Relaxed structures from a DFT study of interstitial B at the basal ⟨a⟩ edge dislocation in Ru (P63/mmc)

They can include metastable forms and reference structures, such as a clean host or a free molecule. Learned potentials proposed many of the starting structures, and made any amorphous part.

The defect in the perfect supercell (BRu256), relaxed in PBEsol with the first 20 atoms held:
257
Lattice="21.528 0 0 10.764 16.9908 0 0 0 9.3219" pbc="T T T"
Ru 14.801 2.124 0.775
Ru 25.565 10.619 0.775
Ru 25.565 14.867 0.775
Ru 13.455 4.248 1.555
Ru 16.146 4.248 1.555
Ru 24.219 10.619 3.106
Ru 26.91 10.619 3.106
Ru 14.801 0 3.886
Ru 14.801 4.248 3.886
Ru 25.565 12.743 3.886
Ru 14.801 2.124 5.436
Ru 25.565 10.619 5.436
Ru 25.565 14.867 5.436
Ru 13.455 4.248 6.216
Ru 16.146 4.248 6.216
Ru 24.219 10.619 7.767
Ru 26.91 10.619 7.767
Ru 14.801 0 8.547
Ru 14.801 4.248 8.547
Ru 25.565 12.743 8.547
Ru 14.801 14.802 0.663
Ru 4.038 2.145 0.764
Ru 9.428 2.127 0.775
Ru 12.114 2.125 0.774
Ru 17.487 2.125 0.774
Ru 20.175 2.127 0.775
Ru 6.753 2.166 0.765
Ru 22.851 2.164 0.764
Ru 6.729 6.379 0.775
Ru 9.42 6.373 0.774
Ru 12.11 6.369 0.775
Ru 14.801 6.368 0.774
Ru 17.492 6.367 0.775
Ru 20.182 6.372 0.774
Ru 22.873 6.378 0.775
Ru 25.565 6.378 0.776
Ru 6.727 10.621 0.775
Ru 9.417 10.616 0.774
Ru 12.106 10.613 0.773
Ru 14.802 10.611 0.773
Ru 17.497 10.612 0.773
Ru 20.187 10.616 0.775
Ru 22.875 10.62 0.775
Ru 12.084 14.853 0.762
Ru 17.52 14.855 0.762
Ru 20.193 14.866 0.776
Ru 22.88 14.867 0.774
Ru 28.251 14.866 0.774
Ru 30.939 14.865 0.776
Ru 2.596 0.065 1.499
Ru 5.482 0.067 1.5
Ru 13.446 12.721 1.548
Ru 16.16 12.722 1.548
Ru 8.085 0.001 1.551
Ru 10.777 0.001 1.556
Ru 13.458 0 1.556
Ru 16.146 0 1.555
Ru 18.827 0 1.555
Ru 21.52 0.001 1.55
Ru 10.768 4.249 1.554
Ru 18.836 4.248 1.555
Ru 5.386 4.256 1.554
Ru 8.082 4.257 1.557
Ru 21.522 4.256 1.557
Ru 24.218 4.256 1.554
Ru 5.384 8.5 1.555
Ru 8.074 8.497 1.555
Ru 10.765 8.492 1.554
Ru 13.457 8.49 1.556
Ru 16.148 8.489 1.555
Ru 18.839 8.492 1.554
Ru 21.53 8.496 1.555
Ru 24.219 8.501 1.555
Ru 10.758 12.734 1.553
Ru 18.847 12.735 1.554
Ru 21.535 12.743 1.556
Ru 24.222 12.742 1.556
Ru 26.91 12.742 1.556
Ru 29.598 12.742 1.556
B 14.803 15.929 2.329
Ru 2.68 2.144 3.111
Ru 5.395 2.147 3.111
Ru 8.082 2.134 3.106
Ru 10.77 2.126 3.104
Ru 13.457 2.125 3.105
Ru 16.145 2.125 3.105
Ru 18.832 2.124 3.104
Ru 21.521 2.132 3.106
Ru 5.383 6.377 3.104
Ru 8.074 6.376 3.106
Ru 10.765 6.371 3.105
Ru 13.455 6.367 3.105
Ru 16.147 6.366 3.105
Ru 18.837 6.37 3.105
Ru 21.528 6.375 3.106
Ru 24.219 6.377 3.105
Ru 8.071 10.619 3.106
Ru 10.757 10.611 3.103
Ru 13.454 10.611 3.106
Ru 16.15 10.611 3.106
Ru 18.846 10.611 3.103
Ru 21.531 10.618 3.105
Ru 10.756 14.866 3.108
Ru 18.849 14.866 3.109
Ru 21.541 14.867 3.105
Ru 24.222 14.867 3.105
Ru 26.909 14.867 3.105
Ru 29.59 14.866 3.105
Ru 13.359 14.801 3.158
Ru 16.247 14.801 3.159
Ru 1.322 0.013 3.897
Ru 6.757 0.015 3.897
Ru 9.43 0.002 3.884
Ru 12.116 0.001 3.886
Ru 17.488 0 3.886
Ru 20.176 0.001 3.884
Ru 12.112 4.246 3.886
Ru 17.492 4.246 3.886
Ru 20.181 4.25 3.885
Ru 4.038 4.256 3.887
Ru 6.734 4.255 3.887
Ru 9.423 4.251 3.886
Ru 22.871 4.254 3.886
Ru 6.729 8.499 3.885
Ru 9.419 8.494 3.886
Ru 12.111 8.489 3.885
Ru 14.802 8.489 3.884
Ru 17.494 8.488 3.885
Ru 20.185 8.494 3.887
Ru 22.875 8.499 3.885
Ru 25.566 8.499 3.886
Ru 9.413 12.74 3.885
Ru 12.088 12.702 3.894
Ru 14.803 12.722 3.895
Ru 17.518 12.702 3.896
Ru 20.193 12.74 3.885
Ru 22.88 12.742 3.886
Ru 28.253 12.742 3.886
Ru 4.04 0.065 3.994
Ru 6.735 2.134 5.438
Ru 9.425 2.126 5.434
Ru 12.113 2.124 5.436
Ru 17.489 2.123 5.436
Ru 20.178 2.125 5.433
Ru 22.868 2.132 5.438
Ru 6.729 6.378 5.436
Ru 9.42 6.372 5.436
Ru 12.109 6.369 5.436
Ru 14.801 6.367 5.436
Ru 17.492 6.368 5.436
Ru 20.183 6.371 5.436
Ru 22.873 6.377 5.435
Ru 25.565 6.38 5.436
Ru 6.727 10.62 5.436
Ru 9.416 10.617 5.436
Ru 12.107 10.609 5.439
Ru 14.802 10.609 5.437
Ru 17.497 10.608 5.44
Ru 20.187 10.617 5.436
Ru 22.875 10.62 5.436
Ru 12.097 14.865 5.431
Ru 17.507 14.866 5.431
Ru 20.192 14.866 5.435
Ru 22.878 14.867 5.436
Ru 28.253 14.867 5.437
Ru 30.939 14.865 5.435
Ru 4.038 2.165 5.46
Ru 14.802 14.853 5.458
Ru 2.69 0.003 6.218
Ru 5.389 0.003 6.218
Ru 8.085 0.002 6.213
Ru 10.77 0.001 6.216
Ru 13.459 0 6.217
Ru 16.145 0 6.217
Ru 18.835 0 6.215
Ru 21.521 0.001 6.212
Ru 10.767 4.248 6.216
Ru 18.836 4.247 6.216
Ru 5.389 4.259 6.218
Ru 8.078 4.252 6.215
Ru 21.526 4.252 6.215
Ru 24.215 4.258 6.218
Ru 5.384 8.499 6.216
Ru 8.074 8.497 6.216
Ru 10.764 8.492 6.216
Ru 13.457 8.488 6.216
Ru 16.147 8.488 6.215
Ru 18.84 8.491 6.217
Ru 21.53 8.496 6.216
Ru 24.22 8.499 6.216
Ru 8.071 12.743 6.216
Ru 10.761 12.739 6.218
Ru 13.452 12.732 6.215
Ru 16.154 12.732 6.215
Ru 18.845 12.74 6.218
Ru 21.533 12.743 6.217
Ru 24.222 12.743 6.217
Ru 26.91 12.742 6.216
Ru 2.687 2.135 7.766
Ru 5.389 2.135 7.766
Ru 8.08 2.128 7.763
Ru 10.769 2.125 7.766
Ru 13.457 2.125 7.766
Ru 16.145 2.124 7.766
Ru 18.834 2.124 7.766
Ru 21.523 2.126 7.764
Ru 5.383 6.379 7.766
Ru 8.075 6.375 7.765
Ru 10.765 6.371 7.766
Ru 13.455 6.368 7.766
Ru 16.147 6.368 7.766
Ru 18.837 6.37 7.766
Ru 21.527 6.375 7.765
Ru 24.22 6.378 7.767
Ru 8.072 10.62 7.766
Ru 10.762 10.615 7.767
Ru 13.451 10.609 7.763
Ru 16.153 10.608 7.763
Ru 18.842 10.615 7.767
Ru 21.531 10.619 7.766
Ru 10.756 14.865 7.768
Ru 13.452 14.865 7.762
Ru 16.152 14.864 7.761
Ru 18.848 14.865 7.769
Ru 21.533 14.867 7.766
Ru 24.222 14.867 7.766
Ru 26.909 14.867 7.766
Ru 29.598 14.867 7.766
Ru 1.335 0.001 8.549
Ru 4.039 0.014 8.522
Ru 6.744 0.002 8.55
Ru 9.429 0.002 8.546
Ru 12.115 0 8.545
Ru 17.489 0 8.546
Ru 20.176 0.001 8.547
Ru 12.112 4.247 8.546
Ru 17.492 4.246 8.546
Ru 20.181 4.249 8.546
Ru 4.038 4.258 8.544
Ru 6.733 4.259 8.543
Ru 9.423 4.25 8.546
Ru 22.871 4.258 8.542
Ru 6.729 8.499 8.546
Ru 9.419 8.495 8.546
Ru 12.11 8.489 8.546
Ru 14.802 8.487 8.546
Ru 17.494 8.489 8.547
Ru 20.184 8.495 8.546
Ru 22.874 8.498 8.547
Ru 25.566 8.5 8.546
Ru 9.415 12.741 8.548
Ru 12.105 12.734 8.543
Ru 14.803 12.702 8.521
Ru 17.501 12.734 8.543
Ru 20.19 12.741 8.549
Ru 22.878 12.743 8.547
Ru 28.254 12.743 8.546
